Relaxed crystal structures

Mn4Pt2Zn2C (P4/mmm), relaxed in r2SCAN:
{"group": "P4/mmm", "cell": {"a": 4.057, "c": 7.519}, "sites": [["Pt", "2e", 0, 0.5, 0.5], ["Mn", "2f", 0, 0.5, 0], ["Mn", "2g", 0, 0, 0.2694], ["Zn", "2h", 0.5, 0.5, 0.2676], ["C", "1a", 0, 0, 0]]}

Mn4Ir2Ga2C (P4/mmm), relaxed in r2SCAN:
{"group": "P4/mmm", "cell": {"a": 4.08, "c": 7.347}, "sites": [["Ir", "2e", 0, 0.5, 0.5], ["Mn", "2f", 0, 0.5, 0], ["Mn", "2g", 0, 0, 0.2739], ["Ga", "2h", 0.5, 0.5, 0.2804], ["C", "1a", 0, 0, 0]]}

ReMn2AlC (P4/mmm), relaxed in r2SCAN:
{"group": "P4/mmm", "cell": {"a": 3.966, "c": 4.013}, "sites": [["Mn", "2f", 0, 0.5, 0], ["Re", "1b", 0, 0, 0.5], ["Al", "1d", 0.5, 0.5, 0.5], ["C", "1a", 0, 0, 0]]}

WMn2AlC (P4/mmm), relaxed in r2SCAN:
{"group": "P4/mmm", "cell": {"a": 3.945, "c": 4.155}, "sites": [["Mn", "2f", 0, 0.5, 0], ["W", "1b", 0, 0, 0.5], ["Al", "1d", 0.5, 0.5, 0.5], ["C", "1a", 0, 0, 0]]}

ReMn2GeC (P4/mmm), relaxed in r2SCAN:
{"group": "P4/mmm", "cell": {"a": 3.978, "c": 4.033}, "sites": [["Mn", "2f", 0, 0.5, 0], ["Re", "1b", 0, 0, 0.5], ["Ge", "1d", 0.5, 0.5, 0.5], ["C", "1a", 0, 0, 0]]}

ReMn2GeC (Cmcm), relaxed in r2SCAN:
{"group": "Cmcm", "cell": {"a": 2.978, "b": 11.38, "c": 7.598}, "sites": [["Re", "4c", 0, 0.9468, 0.25], ["Mn", "8f", 0, 0.623, 0.4435], ["Ge", "4c", 0, 0.2634, 0.25], ["C", "4a", 0, 0, 0]]}

WMn2B2C (Cmmm), relaxed in r2SCAN:
{"group": "Cmmm", "cell": {"a": 3.004, "b": 11.897, "c": 3.044}, "sites": [["W", "2a", 0, 0, 0], ["Mn", "4j", 0, 0.3395, 0.5], ["B", "4i", 0, 0.2051, 0], ["C", "2c", 0.5, 0, 0.5]]}

Mn4Ir2Zn2C (P4/mmm), relaxed in r2SCAN:
{"group": "P4/mmm", "cell": {"a": 4.019, "c": 7.219}, "sites": [["Ir", "2e", 0, 0.5, 0.5], ["Mn", "2f", 0, 0.5, 0], ["Mn", "2g", 0, 0, 0.2741], ["Zn", "2h", 0.5, 0.5, 0.2635], ["C", "1a", 0, 0, 0]]}

Mn4Os2Zn2C (P4/mmm), relaxed in r2SCAN:
{"group": "P4/mmm", "cell": {"a": 3.965, "c": 7.346}, "sites": [["Os", "2e", 0, 0.5, 0.5], ["Mn", "2f", 0, 0.5, 0], ["Mn", "2g", 0, 0, 0.2722], ["Zn", "2h", 0.5, 0.5, 0.2585], ["C", "1a", 0, 0, 0]]}

Mn4RuOsZn2C (Pmmm), relaxed in r2SCAN:
{"group": "Pmmm", "cell": {"a": 3.989, "b": 3.979, "c": 7.278}, "sites": [["Os", "1g", 0, 0.5, 0.5], ["Ru", "1d", 0.5, 0, 0.5], ["Mn", "1e", 0, 0.5, 0], ["Mn", "1b", 0.5, 0, 0], ["Mn", "2q", 0, 0, 0.274], ["Zn", "2t", 0.5, 0.5, 0.2594], ["C", "1a", 0, 0, 0]]}

MoMn4OsZn2C (Pmmm), relaxed in r2SCAN:
{"group": "Pmmm", "cell": {"a": 3.889, "b": 3.975, "c": 7.62}, "sites": [["Os", "1g", 0, 0.5, 0.5], ["Mo", "1d", 0.5, 0, 0.5], ["Mn", "1e", 0, 0.5, 0], ["Mn", "1b", 0.5, 0, 0], ["Mn", "2q", 0, 0, 0.2668], ["Zn", "2t", 0.5, 0.5, 0.2514], ["C", "1a", 0, 0, 0]]}

MoMn4OsZn2C (Pmmm), relaxed in revTPSS:
{"group": "Pmmm", "cell": {"a": 3.802, "b": 3.815, "c": 7.529}, "sites": [["Os", "1g", 0, 0.5, 0.5], ["Mo", "1d", 0.5, 0, 0.5], ["Mn", "1e", 0, 0.5, 0], ["Mn", "1b", 0.5, 0, 0], ["Mn", "2q", 0, 0, 0.2626], ["Zn", "2t", 0.5, 0.5, 0.2421], ["C", "1a", 0, 0, 0]]}

TcMn4OsZn2C (Pmmm), relaxed in r2SCAN:
{"group": "Pmmm", "cell": {"a": 3.942, "b": 3.969, "c": 7.425}, "sites": [["Os", "1g", 0, 0.5, 0.5], ["Tc", "1d", 0.5, 0, 0.5], ["Mn", "1e", 0, 0.5, 0], ["Mn", "1b", 0.5, 0, 0], ["Mn", "2q", 0, 0, 0.2715], ["Zn", "2t", 0.5, 0.5, 0.256], ["C", "1a", 0, 0, 0]]}
